Relaxed surfaces of Mo3LaSr3O12 (P-1)

Miller indices refer to the conventional cell with roughly a = 5.7 Å, b = 9.8 Å, c = 9.5 Å, alpha = 110.0°, beta = 90.0°, gamma = 90.0°. A slab's termination, or an adsorbate's site, needn't be the most stable one. Unless it was free, the lattice is the bulk crystal's, which may come from another functional.

A (001) slab (8 La, 24 Mo, 96 O and 24 Sr atoms), relaxed in r2SCAN+U:
152
Lattice="11.3175 0 0 -5.6569 9.7952 0 0 0 31.8833" pbc="T T F"
O 4.478 2.196 8.139
O 7.178 2.834 8.144
O -0.384 4.809 8.15
O -4.01 7.093 8.138
O -1.309 7.732 8.144
O 2.446 9.707 8.15
Sr 5.644 0.011 8.225
O 1.553 2.804 8.246
Sr 2.838 4.896 8.247
Sr 8.475 4.909 8.225
O 4.383 7.702 8.246
Sr -5.649 9.793 8.247
O -1.145 2.146 8.256
O 5.281 4.861 8.278
O 1.686 7.043 8.256
O -3.206 9.759 8.278
Mo 5.662 3.241 9.005
Mo -0.002 3.299 9.029
Mo -2.826 8.139 9.005
Mo 2.829 8.197 9.029
La 2.835 1.626 10.331
Sr 8.481 1.648 10.273
O 5.954 1.693 10.273
O 4.084 3.697 10.326
O 6.84 4.351 10.333
Sr -0.006 6.545 10.273
La 5.665 6.524 10.331
O -2.533 6.59 10.273
O -4.403 8.594 10.326
O -1.647 9.248 10.333
O 0.423 1.72 10.392
O -1.474 3.759 10.375
O 1.168 4.347 10.352
O 3.254 6.618 10.392
O 1.356 8.656 10.375
O 3.998 9.245 10.352
Mo 5.662 0.011 11.501
Mo -2.825 4.909 11.501
Mo 2.828 4.894 11.508
Mo 5.658 9.792 11.508
O 4.271 1.175 12.533
O 2.4 3.14 12.545
O 7.101 6.073 12.532
O 5.23 8.037 12.545
O 1.675 0.566 12.585
O 7.355 0.585 12.577
O 10.029 1.213 12.596
La -0.013 3.275 12.599
Sr 5.676 3.257 12.628
O -1.132 5.483 12.577
O 4.505 5.464 12.585
O 1.542 6.111 12.596
Sr -2.811 8.155 12.628
La 2.817 8.173 12.599
O 8.213 3.203 12.651
O -0.274 8.101 12.651
Mo 2.832 1.598 13.863
Mo 8.49 1.663 13.866
Mo 5.662 6.496 13.863
Mo 0.003 6.561 13.866
O 3.182 0.05 14.746
O 8.847 0.033 14.673
O 1.277 2.124 14.705
O 4.013 2.718 14.694
O 0.36 4.931 14.673
O 6.012 4.947 14.746
O 4.108 7.022 14.705
O 6.843 7.615 14.694
O 6.966 2.119 14.752
O 9.719 2.706 14.76
O -1.521 7.017 14.751
O 1.232 7.604 14.76
Sr 2.833 4.894 15.128
Sr -5.654 9.792 15.128
Sr -2.818 4.882 15.158
Sr 0.013 9.779 15.158
Sr 0.006 3.261 16.725
Sr 2.837 8.158 16.725
Sr 5.673 3.249 16.755
Sr -2.814 8.146 16.755
O 7.274 0.539 17.123
O 10.027 1.126 17.132
O 2.494 3.195 17.138
O -1.213 5.437 17.123
O 1.54 6.023 17.132
O 5.324 8.093 17.138
O 1.663 0.527 17.189
O 4.398 1.12 17.178
O 8.147 3.212 17.21
O 4.494 5.425 17.189
O 7.229 6.018 17.178
O -0.341 8.109 17.21
Mo 2.844 1.647 18.021
Mo 8.503 1.582 18.017
Mo 0.016 6.479 18.017
Mo 5.674 6.545 18.021
O 8.78 0.041 19.233
O 0.293 4.939 19.233
O 3.276 0.105 19.338
O 6.964 2.031 19.287
O 4.001 2.679 19.298
O 9.638 2.66 19.306
La -2.798 4.867 19.285
Sr 2.83 4.885 19.255
O 6.106 5.003 19.338
O -1.523 6.929 19.287
O 1.151 7.557 19.306
O 6.831 7.577 19.298
La 0.032 9.765 19.285
Sr 5.66 9.783 19.255
O 1.405 2.07 19.351
O 4.236 6.967 19.351
Mo 0.014 3.233 20.383
Mo 5.678 3.248 20.375
Mo -2.809 8.146 20.375
Mo 2.844 8.131 20.383
O 5.253 1.525 21.491
O 7.338 3.795 21.531
O -1.337 4.384 21.509
O -3.235 6.422 21.491
O -1.149 8.693 21.531
O 1.493 9.281 21.509
O -0.278 1.552 21.611
La 2.841 1.619 21.553
Sr 8.512 1.597 21.61
O 1.666 3.792 21.551
O 4.422 4.446 21.558
O 2.552 6.45 21.611
Sr 0.025 6.495 21.61
La 5.671 6.516 21.553
O 4.496 8.689 21.551
O -4.065 9.343 21.558
Mo 0.014 0.004 22.878
Mo 8.508 4.843 22.855
Mo 2.845 4.901 22.878
Mo 0.021 9.741 22.855
O 4.123 0.441 23.637
O 6.82 1.099 23.628
Sr 5.668 3.247 23.637
O 3.225 3.282 23.605
O 6.953 5.338 23.637
O -1.667 5.997 23.628
Sr -2.819 8.144 23.637
O 6.055 8.179 23.606
O 9.815 0.411 23.74
O 1.198 1.049 23.745
Sr 0.031 3.233 23.659
O 8.89 3.333 23.734
O 1.328 5.308 23.74
O 4.029 5.947 23.745
Sr 2.862 8.131 23.659
O 0.403 8.231 23.734
